Relaxed point defects in CuInZn3S5 (P1)

Each is one defect in a periodic cell, named by the atoms that it adds and removes. Nearby atoms may have rearranged, and its site needn't be the most stable one. Unless it was free, the lattice is the bulk crystal's, which may come from another functional.

In in place of one S atom (Cu5In6S24Zn15, charge +1), loosely relaxed in r2SCAN:
50
Lattice="8.1651 -0.0092 6.0949 5.4492 -6.0843 -6.0922 5.4431 6.0908 -6.1033" pbc="T T T"
S 9.682 0.49 -10.308
Zn 10.921 1.267 -8.521
S 12.383 -0.468 -7.899
In 10.9 -2.403 -7.278
In 8.208 3.686 -7.284
S 6.876 -4.349 -6.673
S 9.595 1.737 -6.668
In 15.061 1.378 -6.621
Cu 5.47 -6.054 -6.076
Cu 8.144 0.051 -6.074
Cu 13.32 -0.46 -5.861
S 14.975 -1.87 -5.379
S 9.438 -1.733 -5.426
S 6.731 4.316 -5.419
Zn 8.154 -3.592 -4.861
Zn 5.48 2.419 -4.897
Zn 10.944 2.479 -4.91
S 6.779 0.629 -4.335
S 12.243 0.641 -4.267
Zn 5.346 -1.067 -3.745
Zn 8.166 4.925 -3.693
Zn 16.358 -1.169 -3.611
Zn 10.795 -1.095 -3.647
S 6.598 -2.959 -3.244
S 12.179 -3.033 -3.152
S 9.439 3.036 -3.152
S 14.966 2.98 -3.18
S 4.038 3.03 -3.121
Zn 11.21 -5.104 -2.869
Zn 2.662 1.207 -2.485
Zn 8.063 1.191 -2.515
Zn 13.585 1.179 -2.462
S 9.525 -0.451 -1.852
S 12.46 5.479 -1.869
S 4.136 -0.467 -1.837
S 15.041 -0.511 -1.826
In 10.925 3.625 -1.256
In 8.107 -2.465 -1.247
In 13.642 -2.443 -1.191
S 12.312 1.714 -0.591
S 6.845 1.751 -0.585
Cu 5.363 0.103 0.042
Cu 10.816 0.066 -0.036
S 12.075 -1.776 0.599
S 6.652 -1.68 0.678
Zn 8.211 2.336 1.202
Zn 11.269 -3.725 1.489
S 9.552 0.588 1.797
S 4.02 0.663 1.84
Zn 8.226 -1.219 2.297

In in place of one S atom (Cu5In6S24Zn15, charge +3), relaxed in r2SCAN:
50
Lattice="8.1651 -0.0092 6.0949 5.4492 -6.0843 -6.0922 5.4431 6.0908 -6.1033" pbc="T T T"
S 9.519 0.606 -10.411
Zn 10.808 1.153 -8.608
S 12.335 -0.492 -7.91
In 10.868 -2.41 -7.314
In 8.179 3.585 -7.293
S 6.838 -4.37 -6.685
S 9.6 1.683 -6.679
Cu 8.153 0.011 -6.064
Cu 18.986 0.032 -6.091
Cu 13.566 -0.034 -6.035
S 6.669 4.319 -5.465
S 9.489 -1.758 -5.381
S 14.868 -1.786 -5.399
Zn 7.859 -3.249 -5.013
Zn 5.448 2.347 -4.905
Zn 10.945 2.331 -4.912
S 6.815 0.596 -4.295
S 12.268 0.585 -4.278
Zn 5.407 -1.125 -3.716
Zn 16.314 -1.14 -3.689
Zn 10.896 -1.108 -3.612
Zn 7.817 4.491 -3.542
S 4.012 3.04 -3.151
S 6.699 -3.052 -3.081
S 12.177 -3.066 -3.144
S 9.492 3.01 -3.147
S 14.887 3.024 -3.122
Zn 8.146 1.139 -2.518
Zn 2.67 1.24 -2.504
Zn 13.567 1.179 -2.474
Zn 11.188 -4.729 -1.953
S 4.094 -0.521 -1.853
S 12.319 5.521 -1.867
S 9.623 -0.492 -1.791
S 15.071 -0.491 -1.832
In 8.246 -2.418 -1.217
In 13.633 -2.359 -1.207
In 10.891 3.616 -1.136
S 12.299 1.691 -0.592
S 6.896 1.773 -0.59
S 9.52 -4.392 -0.508
Cu 5.841 -0.187 -0.53
Cu 10.894 0.01 0.054
S 6.746 -1.816 0.695
S 12.153 -1.8 0.675
Zn 8.265 2.368 1.237
Zn 10.919 -3.688 1.277
In 4.431 0.5 1.503
S 9.555 0.587 1.806
Zn 8.22 -1.15 2.405

In in place of one S atom (Cu5In6S24Zn15, charge -1), loosely relaxed in r2SCAN:
50
Lattice="8.1651 -0.0092 6.0949 5.4492 -6.0843 -6.0922 5.4431 6.0908 -6.1033" pbc="T T T"
S 9.692 0.552 -10.259
Zn 10.952 1.296 -8.511
S 12.418 -0.452 -7.861
In 10.926 -2.376 -7.291
In 8.224 3.738 -7.192
S 6.839 -4.338 -6.71
In 15.139 1.343 -6.633
S 9.616 1.761 -6.646
Cu 5.435 -6.051 -6.064
Cu 8.156 0.057 -6.093
Cu 13.317 -0.455 -5.803
S 14.979 -1.875 -5.355
S 9.441 -1.742 -5.435
S 6.711 4.342 -5.346
Zn 8.152 -3.646 -4.884
Zn 5.474 2.424 -4.895
Zn 10.973 2.496 -4.895
S 6.799 0.641 -4.338
S 12.237 0.648 -4.215
Zn 5.371 -1.117 -3.811
Zn 8.202 5 -3.678
Zn 10.829 -1.137 -3.647
Zn 16.378 -1.114 -3.617
S 12.126 -3.103 -3.187
S 6.665 -2.954 -3.231
S 4.029 3.039 -3.111
S 9.472 3.086 -3.139
S 14.973 3.026 -2.99
Zn 10.807 -5.131 -2.715
Zn 2.649 1.203 -2.497
Zn 8.129 1.215 -2.539
Zn 13.601 1.209 -2.423
S 4.147 -0.483 -1.93
S 9.562 -0.438 -1.867
S 15.012 -0.54 -1.817
In 8.243 -2.514 -1.191
In 13.539 -2.468 -1.227
In 10.968 3.73 -1.244
S 12.286 1.737 -0.571
S 6.892 1.777 -0.631
Cu 5.469 0.064 -0.14
Cu 10.86 0.014 -0.026
S 12.061 -1.843 0.635
S 6.687 -1.68 0.672
Zn 8.2 2.324 1.227
Zn 10.93 -3.831 1.427
S 4.032 0.592 1.537
S 9.559 0.57 1.775
Zn 8.241 -1.247 2.33
S 7.045 -0.567 4.18

In in place of one S atom (Cu5In6S24Zn15, charge -3), loosely relaxed in r2SCAN:
50
Lattice="8.1651 -0.0092 6.0949 5.4492 -6.0843 -6.0922 5.4431 6.0908 -6.1033" pbc="T T T"
S 9.609 0.581 -10.385
Zn 10.876 1.199 -8.56
S 12.294 -0.533 -7.893
In 8.16 3.697 -7.325
In 10.874 -2.42 -7.142
S 9.618 1.815 -6.68
S 6.97 -4.408 -6.611
Cu 5.483 -6.061 -6.089
Cu 8.097 0.168 -6.135
Cu 13.538 -0.067 -5.997
S 14.943 -1.838 -5.475
S 9.246 -1.674 -5.489
S 6.665 4.233 -5.434
Zn 8.289 -3.731 -4.856
Zn 5.413 2.345 -4.877
Zn 10.962 2.581 -4.919
S 6.781 0.594 -4.325
S 12.189 0.772 -4.338
Zn 16.313 -1.14 -3.714
Zn 10.783 -0.951 -3.69
Zn 8.055 4.876 -3.689
Zn 5.464 -1.19 -3.637
In 11.876 -3.086 -3.402
S 9.449 3.043 -3.155
S 14.927 3.022 -3.165
S 6.821 -3.077 -3.073
S 4.029 3.042 -3.1
Zn 13.574 1.149 -2.544
Zn 8.038 1.238 -2.526
Zn 10.824 -5.02 -2.384
Zn 2.692 1.183 -2.43
S 15.109 -0.415 -1.894
S 4.197 -0.514 -1.791
S 9.531 -0.36 -1.788
S 12.379 5.48 -1.825
In 13.596 -2.524 -1.44
In 8.389 -2.452 -1.207
In 10.961 3.596 -1.208
S 6.847 1.729 -0.656
S 12.327 1.63 -0.605
S 9.533 -4.484 -0.43
Cu 10.984 -0.134 0.003
Cu 5.436 0.058 0.061
S 6.828 -1.694 0.619
S 12.283 -1.86 0.748
Zn 11.011 -3.713 1.209
Zn 8.297 2.267 1.312
S 4.022 0.45 1.834
S 9.709 0.498 1.785
Zn 8.208 -1.116 2.409

In in place of one S atom (Cu5In6S24Zn15, charge +2, atomic moments summing to 0.6 μB), loosely relaxed in r2SCAN:
50
Lattice="8.1651 -0.0092 6.0949 5.4492 -6.0843 -6.0922 5.4431 6.0908 -6.1033" pbc="T T T"
S 9.588 0.564 -10.372
Zn 10.879 1.237 -8.544
S 12.331 -0.501 -7.932
In 10.877 -2.451 -7.288
In 8.203 3.702 -7.232
S 6.881 -4.361 -6.676
S 9.581 1.731 -6.682
In 15.038 1.28 -6.624
Cu 5.455 -6.035 -6.072
Cu 8.147 0.038 -6.077
Cu 13.253 -0.462 -5.896
S 14.963 -1.821 -5.417
S 9.434 -1.75 -5.43
S 6.697 4.337 -5.406
Zn 8.17 -3.619 -4.882
Zn 5.485 2.411 -4.899
Zn 10.92 2.436 -4.914
S 6.806 0.629 -4.327
S 12.24 0.635 -4.264
Zn 5.412 -1.076 -3.71
Zn 10.809 -1.12 -3.676
Zn 8.153 4.896 -3.691
Zn 16.341 -1.162 -3.617
S 6.668 -3.006 -3.183
S 12.195 -3.021 -3.166
S 9.44 3.017 -3.158
S 4.024 3.037 -3.146
S 14.928 3.019 -3.126
Zn 11.216 -5.076 -2.996
Zn 2.685 1.204 -2.482
Zn 8.082 1.18 -2.505
Zn 13.579 1.168 -2.453
S 4.154 -0.485 -1.839
S 9.578 -0.473 -1.838
S 15.042 -0.508 -1.826
In 10.927 3.611 -1.273
In 13.664 -2.452 -1.197
In 8.121 -2.376 -1.227
S 6.863 1.731 -0.583
S 12.311 1.72 -0.592
Cu 5.399 0.052 0.03
Cu 10.838 0.067 -0.012
S 12.137 -1.739 0.622
S 6.689 -1.728 0.699
Zn 8.23 2.361 1.187
Zn 11.27 -3.565 1.623
S 4.014 0.615 1.786
S 9.557 0.606 1.801
Zn 8.225 -1.169 2.355
S 6.943 -0.544 4.254

In in place of one S atom (Cu5In6S24Zn15, charge -2, atomic moments summing to 0.5 μB), loosely relaxed in r2SCAN:
50
Lattice="8.1651 -0.0092 6.0949 5.4492 -6.0843 -6.0922 5.4431 6.0908 -6.1033" pbc="T T T"
Cu 10.873 0.028 -12.161
S 9.68 0.544 -10.258
Zn 10.964 1.263 -8.511
S 12.402 -0.48 -7.822
In 10.892 -2.375 -7.349
In 8.198 3.713 -7.197
S 6.835 -4.346 -6.707
In 15.123 1.323 -6.625
S 9.621 1.752 -6.645
Cu 8.162 0.049 -6.088
Cu 13.38 -0.336 -5.801
S 14.939 -1.904 -5.357
S 9.435 -1.764 -5.444
S 6.709 4.336 -5.321
Zn 8.155 -3.654 -4.877
Zn 5.453 2.42 -4.895
Zn 10.977 2.478 -4.885
S 6.818 0.665 -4.326
S 12.195 0.623 -4.185
Zn 5.414 -1.1 -3.78
Zn 10.803 -1.148 -3.648
Zn 16.345 -1.123 -3.649
Zn 8.187 5.025 -3.641
S 12.174 -3.067 -3.225
S 6.668 -2.965 -3.223
S 3.962 2.998 -3.148
S 9.471 3.107 -3.136
S 15.006 2.991 -3.038
Zn 10.848 -5.033 -2.669
Zn 2.628 1.163 -2.5
Zn 8.127 1.249 -2.514
Zn 13.598 1.206 -2.441
S 4.141 -0.499 -1.913
S 9.546 -0.417 -1.868
S 15.019 -0.539 -1.817
In 8.293 -2.548 -1.17
In 13.543 -2.47 -1.236
In 10.947 3.769 -1.228
S 6.86 1.777 -0.63
S 12.287 1.761 -0.592
Cu 5.456 0.055 -0.113
Cu 10.858 0.034 -0.04
S 12.129 -1.766 0.641
S 6.679 -1.698 0.67
Zn 8.209 2.296 1.198
Zn 10.996 -3.778 1.323
S 4.046 0.601 1.582
S 9.542 0.526 1.774
Zn 8.233 -1.294 2.333
S 7.059 -0.574 4.176

In in place of one Cu atom (Cu4In6S25Zn15, charge +2), relaxed in r2SCAN:
50
Lattice="8.1651 -0.0092 6.0949 5.4492 -6.0843 -6.0922 5.4431 6.0908 -6.1033" pbc="T T T"
In 10.879 0.027 -12.162
S 9.449 0.643 -10.257
Zn 10.922 1.209 -8.481
S 12.338 -0.523 -7.922
In 8.285 3.631 -7.384
In 10.934 -2.445 -7.264
S 6.954 -4.22 -6.722
S 9.593 1.702 -6.656
Cu 8.163 0.009 -6.056
Cu 13.589 0.019 -6.07
S 9.451 -1.774 -5.418
S 14.867 -1.779 -5.419
S 6.827 4.177 -5.391
Zn 5.435 2.29 -4.857
Zn 10.965 2.376 -4.877
Zn 8.274 -3.658 -4.79
S 6.832 0.583 -4.297
S 12.273 0.588 -4.299
Zn 16.251 -1.24 -3.652
Zn 5.46 -1.145 -3.674
Zn 10.871 -1.125 -3.686
Zn 8.234 4.947 -3.602
S 9.459 3.001 -3.153
S 6.743 -3.057 -3.119
S 12.177 -3.05 -3.143
S 4.028 3.035 -3.129
S 14.895 3.029 -3.135
Zn 2.742 1.151 -2.568
Zn 10.785 -4.816 -2.5
Zn 8.116 1.157 -2.48
Zn 13.568 1.169 -2.504
S 12.217 5.514 -1.952
S 4.192 -0.493 -1.822
S 9.614 -0.507 -1.831
S 15.066 -0.491 -1.818
In 8.198 -2.407 -1.187
In 13.558 -2.318 -1.225
In 10.828 3.533 -1.171
S 9.573 -4.373 -0.58
S 6.879 1.709 -0.584
S 12.321 1.687 -0.594
Cu 5.452 0.028 0.032
Cu 10.866 0.011 0.024
S 6.707 -1.787 0.671
S 12.16 -1.775 0.705
Zn 10.864 -3.629 1.183
Zn 8.196 2.382 1.211
S 4.101 0.591 1.787
S 9.534 0.601 1.791
Zn 8.2 -1.173 2.32

In in place of one Cu atom (Cu4In6S25Zn15, charge +1, atomic moments summing to 0.7 μB), relaxed in r2SCAN:
50
Lattice="8.1651 -0.0092 6.0949 5.4492 -6.0843 -6.0922 5.4431 6.0908 -6.1033" pbc="T T T"
In 10.876 0.032 -12.141
S 9.362 0.681 -10.145
Zn 10.914 1.191 -8.482
S 12.357 -0.528 -7.923
In 8.285 3.604 -7.356
In 10.928 -2.441 -7.286
S 7.02 -4.13 -6.783
S 9.634 1.694 -6.628
Cu 8.169 0.02 -6.065
Cu 13.601 0.019 -6.067
S 14.879 -1.781 -5.41
S 9.48 -1.747 -5.421
S 6.91 4.089 -5.359
Zn 8.268 -3.632 -4.856
Zn 5.499 2.278 -4.868
Zn 10.97 2.39 -4.849
S 6.837 0.529 -4.283
S 12.289 0.598 -4.287
Zn 5.44 -1.174 -3.674
Zn 10.887 -1.119 -3.684
Zn 16.245 -1.226 -3.624
Zn 8.245 4.922 -3.61
S 4.059 3.044 -3.175
S 6.744 -3.081 -3.148
S 12.169 -3.052 -3.135
S 9.463 2.975 -3.12
S 14.87 3.071 -3.121
Zn 2.748 1.181 -2.578
Zn 10.769 -4.837 -2.524
Zn 8.11 1.147 -2.478
Zn 13.574 1.2 -2.489
S 12.139 5.503 -2.036
S 4.171 -0.502 -1.836
S 9.615 -0.514 -1.83
S 15.037 -0.47 -1.8
In 8.191 -2.424 -1.217
In 13.572 -2.331 -1.211
In 10.856 3.553 -1.173
S 9.578 -4.371 -0.585
S 6.873 1.707 -0.577
S 12.325 1.684 -0.573
Cu 5.43 0.026 0.023
Cu 10.864 0.01 0.026
S 6.708 -1.788 0.632
S 12.14 -1.789 0.705
Zn 10.841 -3.64 1.218
Zn 8.197 2.39 1.22
S 4.062 0.604 1.762
S 9.528 0.602 1.79
Zn 8.158 -1.152 2.323

In in place of one Zn atom (Cu5In6S25Zn14, charge +1), relaxed in r2SCAN:
50
Lattice="8.1651 -0.0092 6.0949 5.4492 -6.0843 -6.0922 5.4431 6.0908 -6.1033" pbc="T T T"
Cu 10.882 0.001 -12.161
S 9.548 0.593 -10.398
Zn 10.835 1.182 -8.589
S 12.327 -0.498 -7.931
In 10.931 -2.441 -7.369
In 8.198 3.674 -7.288
S 6.872 -4.398 -6.676
S 9.587 1.721 -6.684
Cu 8.123 0.049 -6.092
Cu 13.627 0.013 -6.109
S 9.364 -1.822 -5.524
S 14.886 -1.789 -5.431
S 6.721 4.295 -5.421
Zn 8.174 -3.768 -4.861
Zn 5.493 2.382 -4.899
Zn 10.886 2.45 -4.9
S 6.814 0.59 -4.297
S 12.337 0.705 -4.334
Zn 5.422 -1.14 -3.675
In 10.877 -1.146 -3.686
Zn 16.328 -1.15 -3.71
Zn 8.143 4.931 -3.689
S 4.002 3.021 -3.165
S 6.73 -3.059 -3.133
S 12.256 -3.149 -3.094
S 9.45 3.023 -3.127
S 14.926 3.039 -3.139
Zn 10.832 -4.971 -2.457
Zn 2.692 1.174 -2.476
Zn 8.067 1.222 -2.484
Zn 13.618 1.22 -2.445
S 15.052 -0.516 -1.857
S 4.171 -0.507 -1.822
S 12.336 5.559 -1.83
S 9.527 -0.485 -1.724
In 8.136 -2.489 -1.164
In 10.918 3.649 -1.201
In 13.693 -2.433 -1.132
S 9.607 -4.368 -0.574
S 6.845 1.721 -0.569
S 12.307 1.704 -0.591
Cu 5.418 0.021 0.037
Cu 10.899 0.014 0.069
S 6.713 -1.764 0.695
S 12.167 -1.798 0.683
Zn 10.95 -3.72 1.231
Zn 8.256 2.359 1.175
S 4.094 0.579 1.815
S 9.547 0.58 1.816
Zn 8.164 -1.157 2.422

In in place of one Zn atom (Cu5In6S25Zn14, charge -1), relaxed in r2SCAN:
50
Lattice="8.1651 -0.0092 6.0949 5.4492 -6.0843 -6.0922 5.4431 6.0908 -6.1033" pbc="T T T"
S 9.546 0.592 -10.394
Zn 10.809 1.137 -8.542
S 12.287 -0.524 -7.9
In 8.181 3.71 -7.277
In 10.796 -2.336 -6.895
S 6.829 -4.715 -6.694
S 9.578 1.768 -6.65
Cu 13.619 0.062 -6.11
Cu 7.995 0.273 -6.117
S 8.471 -1.944 -5.85
S 14.876 -1.766 -5.408
S 6.728 4.242 -5.362
Zn 8.074 -3.963 -4.854
Zn 10.928 2.512 -4.9
Zn 5.405 2.4 -4.79
S 12.336 0.813 -4.358
In 10.984 -1.357 -4.173
S 6.754 0.633 -4.234
Zn 16.328 -1.148 -3.665
Zn 5.455 -1.183 -3.639
Zn 8.135 4.942 -3.624
S 14.978 3.107 -3.173
S 6.704 -3.133 -3.068
S 9.434 3.015 -3.137
S 4.036 3.076 -3.029
S 12.483 -3.133 -2.909
Zn 2.727 1.183 -2.497
Zn 13.524 1.351 -2.511
Zn 10.986 -4.859 -2.442
Zn 8.1 1.168 -2.447
S 9.655 -0.549 -1.974
S 14.978 -0.311 -1.974
S 12.303 5.484 -1.871
S 4.207 -0.508 -1.799
In 8.239 -2.434 -1.227
In 10.856 3.628 -1.188
In 14.116 -2.419 -0.958
S 9.647 -4.352 -0.595
S 12.296 1.736 -0.569
S 6.889 1.74 -0.538
Cu 10.926 -0.074 -0.077
Cu 5.452 0.056 0.049
Cu 13.487 5.9 0.031
S 6.781 -1.729 0.639
S 12.289 -1.8 0.655
Zn 11.01 -3.681 1.185
Zn 8.248 2.349 1.274
S 9.638 0.561 1.738
S 4.156 0.57 1.88
Zn 8.205 -1.114 2.386

In in place of one Zn atom (Cu5In6S25Zn14, charge -2, atomic moments summing to 0.7 μB), relaxed in r2SCAN:
50
Lattice="8.1651 -0.0092 6.0949 5.4492 -6.0843 -6.0922 5.4431 6.0908 -6.1033" pbc="T T T"
S 9.554 0.59 -10.381
Zn 10.858 1.132 -8.549
S 12.391 -0.469 -7.981
In 8.187 3.701 -7.289
In 10.806 -2.287 -6.91
S 9.581 1.751 -6.673
S 6.825 -4.773 -6.648
Cu 13.631 0.076 -6.132
Cu 7.992 0.272 -6.129
S 8.289 -1.964 -5.932
S 14.867 -1.764 -5.421
S 6.743 4.219 -5.365
Zn 10.937 2.453 -4.907
Zn 8.083 -3.935 -4.833
Zn 5.387 2.403 -4.781
S 12.296 0.722 -4.381
S 6.763 0.661 -4.227
In 10.775 -1.442 -4.124
Zn 5.49 -1.174 -3.657
Zn 16.309 -1.146 -3.668
Zn 8.198 4.974 -3.68
S 9.449 3.016 -3.162
S 14.968 3.108 -3.183
S 3.988 3.066 -3.061
S 6.72 -3.105 -3.035
S 12.528 -3.125 -2.898
Zn 13.492 1.338 -2.568
Zn 11.005 -4.826 -2.451
Zn 2.717 1.182 -2.444
Zn 8.107 1.181 -2.428
S 14.956 -0.282 -2.001
S 12.293 5.486 -1.872
S 4.223 -0.518 -1.809
S 9.635 -0.484 -1.822
In 8.251 -2.407 -1.193
In 10.845 3.623 -1.193
In 14.137 -2.443 -0.965
S 9.667 -4.335 -0.589
S 12.309 1.746 -0.59
S 6.929 1.715 -0.538
Cu 10.956 -0.037 0.003
Cu 5.483 0.051 0.029
Cu 13.465 5.857 0.04
S 6.763 -1.758 0.667
S 12.302 -1.803 0.659
Zn 11.026 -3.676 1.194
Zn 8.248 2.341 1.269
S 4.205 0.612 1.849
S 9.636 0.568 1.789
Zn 8.197 -1.11 2.389

Zn in place of one Cu atom (Cu9In10S50Zn31, charge +1), relaxed in r2SCAN:
100
Lattice="-5.4478 -0.0089 12.1944 -2.7299 12.1707 6.086 -10.8904 6.0979 -6.0999" pbc="T T T"
Zn -10.9 6.118 -6.059
Zn -8.142 4.949 -3.648
Zn -10.901 7.292 -2.451
S -9.453 5.579 -1.834
S -12.176 11.672 -1.831
In -5.429 3.671 -1.186
S -12.195 7.81 -0.588
S -6.748 7.804 -0.59
Cu -8.184 6.106 0.029
Cu -10.912 12.191 0.027
S -6.903 4.3 0.681
S -9.624 10.39 0.674
S -12.315 16.456 0.669
Zn -2.702 2.42 1.204
Zn -10.848 8.47 1.216
Zn -5.4 8.463 1.202
Zn -13.6 14.531 1.226
S -1.366 0.6 1.831
S -9.52 6.685 1.802
S -4.077 6.678 1.801
S -12.245 12.776 1.803
Zn -10.896 4.94 2.406
Zn -5.462 4.934 2.407
Zn -13.633 11.031 2.405
Zn -8.193 11.032 2.402
S -4.148 3.022 2.964
S -12.327 9.121 2.965
S -6.88 9.117 2.95
S -9.602 15.201 2.958
Zn -2.767 7.249 3.602
Zn -13.631 7.259 3.573
Zn -8.211 7.255 3.609
Zn -10.938 13.351 3.615
S -12.168 5.589 4.268
S -6.726 5.574 4.263
S -14.898 11.676 4.265
S -9.454 11.666 4.26
In -8.141 3.656 4.901
In -2.7 3.656 4.906
In -10.86 9.742 4.903
In -5.464 9.69 4.91
In -13.591 15.83 4.913
S -14.903 7.842 5.503
S -9.468 7.802 5.509
S -4.017 7.795 5.509
S -12.196 13.89 5.509
S -6.76 13.896 5.512
Cu -2.738 0.01 6.124
Cu -10.9 6.102 6.127
Cu -5.464 6.098 6.124
Cu -13.634 12.193 6.127
Cu -8.194 12.191 6.121
S -9.62 4.294 6.77
S -4.175 4.297 6.776
S -12.349 10.385 6.767
S -6.912 10.385 6.773
S -15.074 16.479 6.769
Zn -5.405 2.378 7.295
Zn -8.141 8.455 7.317
Zn -16.295 14.553 7.292
Zn -10.856 14.55 7.31
Zn -13.544 8.48 7.351
S -4.079 0.59 7.901
S -12.236 6.678 7.9
S -6.797 6.678 7.899
S -14.97 12.772 7.901
S -9.526 12.764 7.894
Zn -8.194 4.943 8.494
Zn -16.35 11.038 8.514
Zn -10.914 11.027 8.502
Zn -5.487 10.976 8.512
S -6.882 3.021 9.052
S -15.044 9.121 9.061
S -9.607 9.119 9.059
S -4.153 9.11 9.067
S -12.33 15.203 9.056
Zn -10.925 7.263 9.713
Zn -5.504 7.262 9.712
Zn -13.654 13.348 9.706
Zn -8.217 13.344 9.695
S -9.453 5.566 10.361
S -12.18 11.66 10.361
S -6.731 11.657 10.35
In -16.281 15.814 10.945
In -5.457 3.695 10.98
In -13.584 9.741 11.008
In -8.151 9.738 10.993
S -6.757 7.8 11.608
S -14.92 13.882 11.612
S -9.476 13.883 11.595
Cu -8.191 6.099 12.22
Cu -10.91 12.185 12.217
S -6.896 4.299 12.879
S -9.621 10.382 12.871
Zn -13.569 14.55 13.406
S -12.242 12.759 13.996
Zn -8.162 11.001 14.571
S -6.885 9.098 15.151
Zn -10.971 13.382 15.802
S -9.484 11.635 16.44

One Cu vacancy (Cu9In10S50Zn30, charge -1), relaxed in r2SCAN:
99
Lattice="-5.4478 -0.0089 12.1944 -2.7299 12.1707 6.086 -10.8904 6.0979 -6.0999" pbc="T T T"
Zn -8.214 4.931 -3.721
Zn -10.975 7.252 -2.52
S -9.454 5.588 -1.831
S -12.186 11.671 -1.839
In -5.414 3.648 -1.195
S -12.189 7.815 -0.579
S -6.748 7.811 -0.584
Cu -8.188 6.107 0.027
Cu -10.915 12.198 0.023
S -6.897 4.302 0.676
S -9.619 10.393 0.672
S -12.376 16.507 0.665
Zn -2.646 2.337 1.244
Zn -10.852 8.475 1.216
Zn -5.413 8.472 1.222
Zn -13.536 14.592 1.2
S -1.332 0.574 1.782
S -9.523 6.685 1.808
S -4.08 6.685 1.811
S -12.25 12.766 1.807
Zn -10.919 4.946 2.418
Zn -5.464 4.939 2.409
Zn -13.641 11.033 2.414
Zn -8.182 11.024 2.406
S -4.158 3.036 2.969
S -12.323 9.124 2.957
S -6.875 9.121 2.976
S -9.608 15.204 2.958
Zn -13.681 7.288 3.646
Zn -8.209 7.274 3.611
Zn -2.774 7.281 3.625
Zn -10.94 13.353 3.61
S -12.189 5.574 4.262
S -6.737 5.576 4.267
S -14.919 11.656 4.263
S -9.461 11.661 4.263
In -2.701 3.647 4.906
In -8.152 3.654 4.905
In -10.879 9.743 4.898
In -5.386 9.795 4.898
In -13.599 15.838 4.878
S -14.93 7.774 5.518
S -9.476 7.804 5.509
S -4.035 7.814 5.52
S -12.204 13.894 5.509
S -6.744 13.89 5.507
Cu -2.74 0.012 6.132
Cu -10.92 6.101 6.124
Cu -5.464 6.107 6.126
Cu -13.642 12.184 6.118
Cu -8.182 12.187 6.12
S -9.624 4.3 6.777
S -4.182 4.293 6.774
S -12.342 10.388 6.773
S -6.893 10.381 6.773
S -15.068 16.471 6.763
Zn -5.409 2.372 7.329
Zn -13.596 8.452 7.263
Zn -8.121 8.47 7.299
Zn -16.309 14.56 7.319
Zn -10.857 14.553 7.303
S -4.074 0.589 7.907
S -12.254 6.677 7.905
S -6.806 6.677 7.905
S -14.977 12.768 7.898
S -9.53 12.765 7.895
Zn -8.179 4.925 8.514
Zn -16.363 11.014 8.497
Zn -10.915 11.022 8.502
Zn -5.444 11.063 8.503
S -12.335 15.199 9.05
S -6.882 3.026 9.071
S -15.053 9.108 9.052
S -9.605 9.109 9.054
S -4.166 9.104 9.055
Zn -10.947 7.256 9.701
Zn -5.488 7.26 9.713
Zn -13.675 13.35 9.711
Zn -8.215 13.352 9.7
S -9.46 5.576 10.362
S -12.187 11.661 10.358
S -6.749 11.658 10.362
In -5.4 3.597 11.022
In -13.605 9.733 10.984
In -8.157 9.738 10.999
In -16.359 15.85 11.032
S -6.755 7.799 11.611
S -14.932 13.901 11.6
S -9.478 13.891 11.601
Cu -8.19 6.093 12.226
Cu -10.916 12.186 12.219
S -6.905 4.285 12.867
S -9.633 10.377 12.866
Zn -13.589 14.548 13.399
S -12.261 12.766 13.989
Zn -8.222 11.036 14.629
S -6.886 9.114 15.158
Zn -10.92 13.302 15.8
S -9.438 11.677 16.473
